Relaxed structures: R-3c InBO3(10-14) on I4/mmm Sr4As2O(001)

2 cells of InBO3(10-14) on 3 of Sr4As2O(001), with [1-210] along [010]; the film is strained by +0.0% and −4.5% in the plane and +2.2% along its normal. The learned potential PET-MAD placed the film on the substrate, for up to three pairs of terminations. DFT then relaxed up to 6 Å on each side of the interface, with the rest of the substrate held and the rest of the film rigid, and the same atoms of each slab alone.

The interface (18 As, 28 B, 28 In, 93 O and 36 Sr atoms), relaxed in r2SCAN+rVV10:
203
Lattice="4.8388 0 0 0 14.5165 0 0 0 56" pbc="T T F"
Sr 0.001 0.007 6.522
Sr 0.001 4.846 6.522
Sr 0.001 9.684 6.522
As 2.416 2.415 7.056
As 2.416 7.254 7.056
As 2.416 12.093 7.056
O 0 -0.001 9.126
O 0 4.838 9.126
O 0 9.676 9.126
Sr 2.418 0 9.252
Sr 4.836 2.42 9.255
Sr 2.418 4.838 9.252
Sr 4.836 7.259 9.255
Sr 2.418 9.677 9.252
Sr 4.836 12.098 9.255
As 2.419 2.419 11.511
As 2.419 7.258 11.511
As 2.419 12.097 11.511
Sr 0 0 12.121
Sr 0 4.839 12.121
Sr 0 9.678 12.121
Sr 2.419 2.419 14.623
Sr 2.419 7.258 14.623
Sr 2.419 12.097 14.623
As 0 0 15.233
As 0 4.839 15.233
As 0 9.678 15.233
Sr 2.419 0 17.448
Sr 0 2.419 17.448
O 2.419 2.419 17.448
Sr 2.419 4.839 17.448
Sr 0 7.258 17.448
O 2.419 7.258 17.448
Sr 2.419 9.678 17.448
Sr 0 12.097 17.448
O 2.419 12.097 17.448
As 0 0 19.662
As 0 4.839 19.662
As 0 9.678 19.662
Sr 2.419 2.419 20.272
Sr 2.419 7.258 20.272
Sr 2.419 12.097 20.272
Sr 0 0 22.774
Sr 0 4.839 22.774
Sr 0 9.678 22.774
As 2.419 2.419 23.384
As 2.419 7.258 23.384
As 2.419 12.097 23.384
Sr 4.811 2.41 25.519
O 4.806 4.855 25.537
O 0.045 9.675 25.473
Sr 2.464 9.673 25.533
O 4.83 14.504 25.502
Sr 2.41 0.025 25.632
Sr 2.388 4.82 25.569
Sr 4.832 7.26 25.587
Sr 0.041 12.106 25.598
As 2.32 2.457 27.705
As 2.346 7.315 27.9
As 2.652 11.945 27.867
Sr 4.776 4.744 28.277
Sr 0.179 9.662 28.273
Sr 4.717 0.163 28.499
O 4.062 9.1 30.35
O 0.915 13.268 30.254
O 4.139 1.683 30.419
O 0.737 5.285 30.425
In 2.473 11.794 30.66
In 2.346 8.011 30.797
O 1.3 9.989 30.843
O 3.498 6.174 31.065
B 4.767 9.989 31.106
O 3.565 13.596 31.111
O 1.348 2.591 31.197
B 4.802 2.553 31.215
B 0.038 6.206 31.159
B 0.097 13.712 31.243
In 2.443 0.816 31.394
In 2.381 4.421 31.364
O 0.688 7.142 31.916
O 4.16 10.953 31.854
O 4.129 3.441 32.041
O 0.657 14.51 32.2
O 3.066 8.443 33.069
O 1.693 12.065 33.124
O 1.663 4.789 33.305
O 3.091 1.161 33.362
O 1.027 9.301 33.941
B 2.412 9.278 33.937
O 3.721 5.671 34.035
In 4.763 7.526 33.996
In 4.81 11.113 33.978
B 2.348 12.848 34.019
O 1.02 2.018 34.139
In 4.775 3.829 34.109
B 2.347 5.686 34.094
O 3.724 12.886 34.064
In 4.818 0.154 34.176
B 2.385 2.018 34.157
O 3.087 10.081 34.833
O 1.659 6.54 34.901
O 1.686 13.666 34.929
O 3.067 2.89 34.961
O 4.079 0.5 36.108
O 0.647 4.128 36.11
O 4.079 7.758 36.108
O 0.647 11.386 36.11
O 1.296 1.325 36.961
B 4.76 1.324 36.963
In 2.362 3.139 36.963
O 3.427 4.953 36.965
B 4.801 4.953 36.963
In 2.363 6.768 36.964
O 1.296 8.583 36.961
B 4.76 8.582 36.963
In 2.362 10.397 36.963
O 3.427 12.211 36.965
B 4.801 12.211 36.963
In 2.363 14.026 36.964
O 4.077 2.148 37.819
O 0.644 5.78 37.814
O 4.077 9.406 37.819
O 0.644 13.038 37.814
O 1.659 3.445 39.01
O 3.066 7.073 39.012
O 1.659 10.703 39.01
O 3.066 14.331 39.012
O 1.008 0.64 39.867
B 2.381 0.64 39.865
In 4.782 2.455 39.866
B 2.341 4.269 39.865
O 3.715 4.27 39.863
In 4.782 6.084 39.865
O 1.008 7.898 39.867
B 2.381 7.898 39.865
In 4.782 9.713 39.866
B 2.341 11.527 39.865
O 3.715 11.528 39.863
In 4.782 13.342 39.865
O 3.063 1.466 40.716
O 1.657 5.093 40.721
O 3.063 8.725 40.716
O 1.657 12.351 40.721
O 0.647 2.76 41.914
O 4.079 6.39 41.912
O 0.647 10.018 41.914
O 4.079 13.648 41.912
In 2.362 1.771 42.767
O 3.427 3.585 42.769
B 4.801 3.585 42.767
In 2.363 5.4 42.768
O 1.296 7.215 42.764
B 4.76 7.214 42.767
In 2.362 9.029 42.767
O 3.427 10.843 42.769
B 4.801 10.843 42.767
In 2.363 12.658 42.768
O 1.296 14.473 42.764
B 4.76 14.472 42.767
O 4.077 0.78 43.623
O 0.644 4.412 43.618
O 4.077 8.038 43.623
O 0.644 11.67 43.618
O 1.669 2.055 44.806
O 3.054 5.683 44.807
O 1.669 9.313 44.806
O 3.054 12.942 44.807
B 2.341 2.902 45.638
B 2.381 6.533 45.637
B 2.341 10.161 45.638
B 2.381 13.792 45.637
In 4.803 1.1 45.677
O 3.711 2.901 45.674
In 4.759 4.73 45.677
O 1.012 6.529 45.673
In 4.803 8.358 45.677
O 3.711 10.159 45.674
In 4.759 11.988 45.677
O 1.012 13.787 45.673
O 3.072 0.121 46.459
O 1.651 3.749 46.459
O 3.072 7.379 46.459
O 1.651 11.007 46.459
O 0.638 1.367 47.761
O 4.087 4.994 47.76
O 0.638 8.625 47.761
O 4.087 12.252 47.76
In 2.413 0.419 48.481
In 2.31 4.048 48.48
In 2.413 7.677 48.481
In 2.31 11.306 48.48
B 0.022 2.258 48.655
O 3.465 2.262 48.694
O 1.258 5.891 48.695
B 4.702 5.886 48.654
B 0.022 9.517 48.655
O 3.465 9.521 48.694
O 1.258 13.15 48.695
B 4.702 13.144 48.654
O 0.751 3.08 49.424
O 3.971 6.706 49.424
O 0.751 10.338 49.424
O 3.971 13.964 49.424

The strained slab of R-3c InBO3(10-14) alone (28 B, 28 In and 84 O atoms), relaxed in r2SCAN+rVV10:
140
Lattice="4.8388 0 0 0 14.5165 0 0 0 33.6" pbc="T T F"
O 3.982 1.833 7.25
O 3.982 9.091 7.249
O 0.756 12.721 7.25
O 0.756 5.463 7.25
O 1.269 2.653 7.98
B 4.71 2.658 8.015
B 0.027 6.287 8.016
O 3.468 6.282 7.98
O 1.268 9.911 7.98
B 4.709 9.916 8.015
B 0.028 13.545 8.016
O 3.469 13.54 7.981
In 2.42 0.871 8.19
In 2.317 4.5 8.189
In 2.42 8.129 8.19
In 2.317 11.758 8.189
O 4.093 3.55 8.91
O 0.645 7.179 8.91
O 4.093 10.808 8.91
O 0.645 14.437 8.91
O 3.078 1.155 10.21
O 1.66 4.785 10.21
O 3.078 8.414 10.21
O 1.66 12.043 10.21
In 4.811 0.176 10.986
O 1.017 2.005 10.998
B 2.388 2.004 11.033
In 4.767 3.805 10.986
B 2.35 5.633 11.033
O 3.721 5.634 10.999
In 4.811 7.434 10.985
O 1.017 9.263 10.998
B 2.388 9.262 11.033
In 4.767 11.064 10.986
B 2.35 12.891 11.033
O 3.72 12.893 10.999
O 3.062 2.856 11.861
O 1.676 6.484 11.861
O 3.062 10.114 11.861
O 1.676 13.743 11.861
O 4.085 0.498 13.044
O 0.653 4.127 13.046
O 4.085 7.757 13.044
O 0.653 11.385 13.046
O 1.301 1.323 13.897
B 4.766 1.323 13.899
In 2.368 3.138 13.899
O 3.433 4.952 13.901
B 4.806 4.952 13.899
In 2.369 6.767 13.9
O 1.301 8.582 13.897
B 4.766 8.581 13.899
In 2.368 10.396 13.899
O 3.433 12.21 13.901
B 4.806 12.21 13.899
In 2.369 14.025 13.9
O 4.082 2.147 14.755
O 0.649 5.779 14.751
O 4.082 9.405 14.755
O 0.649 13.037 14.751
O 1.665 3.443 15.946
O 3.072 7.072 15.948
O 1.665 10.702 15.946
O 3.072 14.33 15.948
O 1.013 0.639 16.803
B 2.387 0.638 16.801
In 4.788 2.454 16.802
B 2.347 4.268 16.801
O 3.721 4.269 16.799
In 4.787 6.083 16.801
O 1.013 7.897 16.803
B 2.387 7.897 16.801
In 4.788 9.712 16.802
B 2.347 11.526 16.801
O 3.721 11.527 16.799
In 4.787 13.341 16.801
O 3.069 1.465 17.652
O 1.663 5.092 17.657
O 3.069 8.723 17.652
O 1.663 12.35 17.657
O 0.653 2.759 18.85
O 4.085 6.388 18.848
O 0.653 10.017 18.85
O 4.085 13.647 18.848
In 2.368 1.77 19.703
O 3.433 3.584 19.705
B 4.806 3.583 19.703
In 2.369 5.399 19.704
O 1.301 7.214 19.7
B 4.766 7.213 19.703
In 2.368 9.028 19.703
O 3.433 10.842 19.705
B 4.806 10.842 19.703
In 2.369 12.657 19.704
O 1.301 14.472 19.7
B 4.766 14.471 19.703
O 4.082 0.778 20.559
O 0.649 4.41 20.554
O 4.082 8.037 20.559
O 0.649 11.669 20.554
O 1.675 2.054 21.742
O 3.06 5.682 21.743
O 1.675 9.312 21.742
O 3.06 12.94 21.743
In 4.809 1.099 22.614
B 2.347 2.901 22.574
O 3.717 2.9 22.61
In 4.764 4.729 22.613
O 1.017 6.528 22.609
B 2.387 6.532 22.573
In 4.809 8.357 22.614
B 2.347 10.16 22.574
O 3.717 10.158 22.61
In 4.764 11.987 22.613
O 1.017 13.786 22.609
B 2.387 13.79 22.573
O 3.078 0.12 23.395
O 1.656 3.748 23.395
O 3.078 7.378 23.395
O 1.656 11.006 23.395
O 0.643 1.365 24.697
O 4.092 4.993 24.696
O 0.643 8.624 24.697
O 4.092 12.251 24.696
In 2.419 0.418 25.417
In 2.315 4.047 25.416
In 2.419 7.676 25.417
In 2.315 11.305 25.416
B 0.027 2.257 25.591
O 3.471 2.261 25.63
O 1.264 5.89 25.631
B 4.707 5.884 25.59
B 0.027 9.515 25.591
O 3.471 9.519 25.63
O 1.264 13.149 25.631
B 4.707 13.143 25.59
O 0.757 3.078 26.361
O 3.977 6.704 26.361
O 0.757 10.337 26.361
O 3.977 13.963 26.361
